Relaxed structures from a DFT study of Be on Al's site at the intrinsic stacking fault on (111) in AlP (F-43m)

They can include metastable forms, forms that only their symmetry keeps from distorting, and reference structures, such as a clean host or a free molecule. Many lattices were held, and may come from another functional. Learned potentials proposed many of the starting structures, and made any amorphous part.

A periodic cell with the fault and a point defect at one site (95 Al, 1 Be and 96 P atoms, charge -1), relaxed in r2SCAN:
192
Lattice="11.6084 -6.7021 0 0 13.4042 0 0 0 25.2968" pbc="T T T"
P 5.804 -3.35 2.35
P 0.006 0.003 2.334
P 3.864 0.003 2.334
P 7.738 0 2.35
P 1.935 3.345 2.334
P 9.675 3.352 2.35
P 0.001 6.701 2.35
P 3.87 6.701 2.35
P 7.741 6.703 2.35
P 9.676 -3.352 2.351
P 5.804 3.35 2.351
P 1.935 10.055 2.351
Al 7.74 -4.467 3.135
Al 1.935 -1.111 3.132
Al 5.797 -1.112 3.128
Al 9.674 -1.118 3.135
Al 0.006 2.231 3.132
Al 3.865 2.231 3.132
Al 7.739 2.235 3.135
Al 1.935 5.576 3.128
Al 5.806 5.584 3.135
Al 9.683 5.59 3.128
Al 0.002 8.936 3.135
Al 3.869 8.936 3.135
P 7.74 -4.468 5.512
P 1.936 -1.116 5.51
P 5.803 -1.116 5.507
P 9.674 -1.117 5.512
P 0.001 2.234 5.51
P 3.87 2.234 5.51
P 7.74 2.234 5.512
P 1.936 5.583 5.507
P 5.805 5.585 5.511
P 9.676 5.586 5.507
P 0.001 8.936 5.511
P 3.87 8.936 5.512
Al 9.675 -5.585 6.299
Al 3.87 -2.233 6.299
Al 7.738 -2.233 6.298
Al 1.935 1.117 6.3
Al 5.804 1.117 6.299
Al 9.675 1.117 6.301
Al 0.001 4.468 6.299
Al 3.87 4.467 6.299
Al 7.742 4.469 6.298
Al 1.935 7.817 6.298
Al 5.805 7.819 6.301
Al 0.001 11.171 6.299
P 9.674 -5.585 8.672
P 3.87 -2.234 8.672
P 7.739 -2.234 8.672
P 1.935 1.117 8.673
P 5.805 1.117 8.672
P 9.674 1.117 8.674
P 0.001 4.468 8.672
P 3.87 4.468 8.672
P 7.74 4.469 8.672
P 1.936 7.819 8.672
P 5.805 7.819 8.674
P 0.001 11.17 8.672
Al 5.805 -3.35 9.472
Al 9.674 -3.351 9.471
Al 0.001 0 9.471
Al 3.87 0 9.471
Al 7.739 0 9.472
Al 1.935 3.351 9.471
Al 5.805 3.351 9.471
Al 9.674 3.352 9.472
Al 0.001 6.702 9.472
Al 3.87 6.702 9.472
Al 7.74 6.702 9.472
Al 1.935 10.053 9.471
P 5.805 -3.35 11.849
P 9.674 -3.351 11.848
P 0 0 11.848
P 3.87 0 11.848
P 7.739 -0.001 11.849
P 1.935 3.351 11.848
P 5.804 3.351 11.848
P 9.673 3.352 11.849
P 0.001 6.702 11.849
P 3.869 6.702 11.849
P 7.739 6.701 11.849
P 1.935 10.054 11.848
Al 1.935 1.117 12.65
Al 9.674 1.117 12.648
Al 5.804 7.819 12.648
Al 9.674 -5.585 12.65
Al 3.87 -2.234 12.65
Al 7.741 -2.235 12.651
Al 5.804 1.117 12.65
Al 0 4.468 12.65
Al 3.869 4.468 12.65
Al 7.738 4.467 12.651
Al 1.935 7.821 12.651
Al 0 11.171 12.65
P 9.675 -5.586 15.025
P 3.87 -2.233 15.025
P 7.743 -2.236 15.027
P 1.935 1.117 15.023
P 5.803 1.116 15.025
P 9.674 1.117 15.022
P 0.001 4.467 15.025
P 3.868 4.467 15.024
P 7.735 4.466 15.027
P 1.935 7.824 15.027
P 5.804 7.819 15.022
P 0 11.172 15.024
Al 5.805 -3.351 15.819
Al 9.679 -3.354 15.83
Al 0.002 0.001 15.827
Al 3.868 0.001 15.828
Al 7.739 -0.001 15.819
Al 1.935 3.349 15.827
Al 5.799 3.348 15.829
Al 9.673 3.352 15.819
Al 0.001 6.702 15.819
Al 3.869 6.702 15.819
Al 7.739 6.701 15.819
Al 1.935 10.059 15.83
P 5.805 -3.351 18.184
P 9.688 -3.359 18.195
P 0.005 0.003 18.187
P 3.864 0.003 18.188
P 7.739 -0.001 18.184
P 1.935 3.345 18.188
P 5.791 3.343 18.195
P 9.673 3.351 18.184
P 0.001 6.703 18.184
P 3.869 6.703 18.184
P 7.739 6.701 18.184
P 1.935 10.069 18.195
Al 7.744 -4.467 18.977
Al 1.935 -1.101 19.032
Al 5.797 -1.113 18.978
Al 9.674 -1.122 18.977
Al 0.014 2.226 19.032
Al 3.856 2.226 19.032
Al 7.735 2.236 18.977
Al 1.935 5.577 18.978
Al 5.804 5.58 18.977
Al 9.681 5.589 18.978
Al 0.004 8.939 18.977
Al 3.866 8.939 18.978
P 7.754 -4.474 21.343
P 5.8 -1.114 21.342
P 9.687 -1.127 21.343
P 7.724 2.228 21.343
P 1.935 5.579 21.342
P 5.792 5.575 21.343
P 9.679 5.588 21.342
P 0.002 8.952 21.343
P 3.868 8.952 21.343
P 1.935 -0.989 21.383
P 0.112 2.17 21.383
P 3.759 2.17 21.383
Al 9.731 -5.566 22.108
Al 3.825 -2.194 22.109
Al 7.737 -2.233 22.116
Be 1.936 1.118 22.123
Al 5.748 1.136 22.109
Al 9.674 1.117 22.118
Al 0.013 4.409 22.108
Al 3.857 4.409 22.109
Al 7.742 4.47 22.116
Al 1.935 7.816 22.116
Al 5.805 7.819 22.118
Al 0.045 11.21 22.109
P 1.935 1.117 24.357
P 9.682 -5.587 24.487
P 3.868 -2.226 24.487
P 7.741 -2.235 24.491
P 5.797 1.115 24.488
P 9.674 1.117 24.492
P 0.006 4.462 24.487
P 3.864 4.463 24.487
P 7.738 4.467 24.491
P 1.935 7.82 24.491
P 5.805 7.819 24.492
P 0.002 11.178 24.488
Al 0.046 0.026 25.242
Al 3.824 0.026 25.242
Al 1.935 3.298 25.242
Al 9.68 -3.355 25.269
Al 5.798 -3.346 25.268
Al 7.732 0.003 25.269
Al 5.798 3.347 25.269
Al 9.681 3.356 25.269
Al 0.002 6.694 25.268
Al 3.869 6.694 25.268
Al 7.747 6.705 25.268
Al 1.935 10.06 25.269

A periodic cell with the fault and a point defect at one site (95 Al, 1 Be and 96 P atoms, charge -1), relaxed in r2SCAN:
192
Lattice="11.6084 -6.7021 0 0 13.4042 0 0 0 25.2968" pbc="T T T"
P 0 0.001 2.22
P 5.805 -3.351 2.354
P 9.679 -3.356 2.351
P 3.862 -0.002 2.351
P 7.739 0.001 2.355
P 1.929 3.346 2.351
P 5.803 3.351 2.354
P 9.676 3.359 2.351
P 0 6.704 2.354
P 3.869 6.703 2.355
P 7.747 6.701 2.351
P 1.933 10.062 2.351
Al 7.745 -4.471 3.132
Al 1.889 -1.09 3.105
Al 5.796 -1.113 3.132
Al 9.675 -1.125 3.132
Al 0 2.182 3.105
Al 3.863 2.231 3.132
Al 7.745 2.24 3.132
Al 1.933 5.578 3.132
Al 5.812 5.589 3.131
Al 9.72 5.612 3.105
Al 0 8.944 3.132
Al 3.863 8.942 3.132
P 7.74 -4.468 5.511
P 1.929 -1.113 5.494
P 5.803 -1.116 5.51
P 9.674 -1.118 5.51
P 0 2.229 5.494
P 3.868 2.234 5.511
P 7.74 2.236 5.51
P 1.935 5.584 5.51
P 5.806 5.587 5.509
P 9.679 5.589 5.494
P 0 8.939 5.511
P 3.868 8.938 5.51
Al 9.679 -5.587 6.292
Al 3.861 -2.228 6.288
Al 7.738 -2.234 6.295
Al 1.93 1.115 6.292
Al 5.804 1.119 6.295
Al 9.675 1.117 6.295
Al 0 4.459 6.288
Al 3.871 4.468 6.295
Al 7.747 4.474 6.288
Al 1.934 7.82 6.295
Al 5.805 7.821 6.295
Al 0 11.177 6.292
P 9.674 -5.584 8.669
P 3.868 -2.232 8.666
P 7.739 -2.233 8.671
P 1.934 1.118 8.669
P 5.804 1.118 8.671
P 9.674 1.118 8.671
P 0 4.467 8.666
P 3.87 4.469 8.671
P 7.741 4.47 8.666
P 1.935 7.82 8.671
P 5.804 7.82 8.671
P 0 11.171 8.669
Al 9.674 -3.351 9.464
Al 5.802 -3.349 9.463
Al 0 0.001 9.465
Al 3.869 0.001 9.464
Al 7.739 0.001 9.465
Al 1.934 3.351 9.464
Al 5.806 3.353 9.463
Al 9.674 3.353 9.464
Al 0 6.701 9.463
Al 3.87 6.703 9.465
Al 7.74 6.703 9.464
Al 1.934 10.055 9.464
P 5.804 -3.35 11.844
P 9.674 -3.35 11.845
P 0 0.001 11.845
P 3.869 0 11.845
P 7.739 0.001 11.846
P 1.934 3.352 11.845
P 5.805 3.352 11.844
P 9.673 3.352 11.845
P 0 6.702 11.844
P 3.869 6.703 11.846
P 7.739 6.703 11.845
P 1.935 10.054 11.845
Al 9.674 -5.584 12.642
Al 3.87 -2.233 12.643
Al 7.739 -2.234 12.642
Al 1.935 1.118 12.642
Al 5.804 1.118 12.642
Al 9.674 1.118 12.642
Al 0 4.469 12.643
Al 3.869 4.468 12.642
Al 7.739 4.469 12.643
Al 1.934 7.82 12.642
Al 5.804 7.82 12.642
Al 0 11.171 12.642
P 9.674 -5.584 15.019
P 3.87 -2.234 15.021
P 7.739 -2.234 15.019
P 1.935 1.118 15.019
P 5.804 1.118 15.019
P 9.674 1.118 15.019
P 0 4.47 15.021
P 3.869 4.468 15.019
P 7.738 4.468 15.021
P 1.935 7.82 15.019
P 5.805 7.82 15.019
P 0 11.171 15.019
Al 5.806 -3.351 15.816
Al 9.674 -3.351 15.815
Al 0 0.001 15.815
Al 3.869 0.001 15.815
Al 7.739 0.001 15.813
Al 1.934 3.351 15.815
Al 5.803 3.351 15.816
Al 9.674 3.352 15.815
Al 0 6.704 15.816
Al 3.87 6.703 15.813
Al 7.739 6.703 15.815
Al 1.935 10.054 15.815
P 5.808 -3.353 18.184
P 9.675 -3.351 18.183
P 0 0.001 18.181
P 3.868 0 18.183
P 7.739 0.001 18.18
P 5.8 3.349 18.184
P 1.933 3.351 18.183
P 9.673 3.353 18.183
P 0 6.708 18.184
P 3.869 6.703 18.18
P 7.74 6.702 18.183
P 1.935 10.055 18.183
Al 7.744 -4.47 18.988
Al 1.933 -1.115 18.986
Al 5.804 -1.117 18.978
Al 9.674 -1.116 18.978
Al 0 2.232 18.986
Al 3.864 2.232 18.988
Al 7.738 2.235 18.978
Al 1.934 5.586 18.978
Al 5.804 5.585 18.978
Al 9.676 5.587 18.986
Al 0 8.943 18.988
Al 3.87 8.937 18.978
P 1.929 -1.113 21.347
P 5.804 -1.117 21.343
P 9.674 -1.115 21.343
P 0 2.229 21.347
P 7.738 2.235 21.343
P 1.934 5.587 21.343
P 5.803 5.585 21.343
P 9.679 5.589 21.347
P 3.87 8.937 21.343
P 7.753 -4.475 21.354
P 3.855 2.227 21.354
P 0 8.953 21.354
Al 3.862 -2.229 22.137
Al 7.739 -2.238 22.137
Al 5.799 1.12 22.137
Al 9.677 1.121 22.137
Al 0 4.461 22.137
Al 3.868 4.464 22.137
Al 7.746 4.473 22.137
Al 1.931 7.823 22.137
Al 5.809 7.822 22.137
Al 9.687 -5.592 22.192
Al 1.921 1.11 22.192
Al 0 11.187 22.192
P 9.784 -5.648 24.543
P 3.864 -2.231 24.502
P 7.752 -2.243 24.502
P 1.824 1.054 24.543
P 5.789 1.111 24.503
P 9.676 1.134 24.503
P 0 4.463 24.502
P 3.856 4.459 24.502
P 7.744 4.471 24.502
P 1.933 7.836 24.503
P 5.819 7.814 24.502
P 0 11.299 24.543
Al 9.686 -3.409 25.268
Al 5.801 -3.349 25.276
Be 0.002 0.001 25.282
Al 3.812 0.019 25.269
Al 7.739 0.001 25.278
Al 1.922 3.293 25.269
Al 5.806 3.353 25.276
Al 9.718 3.392 25.269
Al 0 6.7 25.276
Al 3.869 6.703 25.277
Al 7.796 6.721 25.268
Al 1.89 10.094 25.269
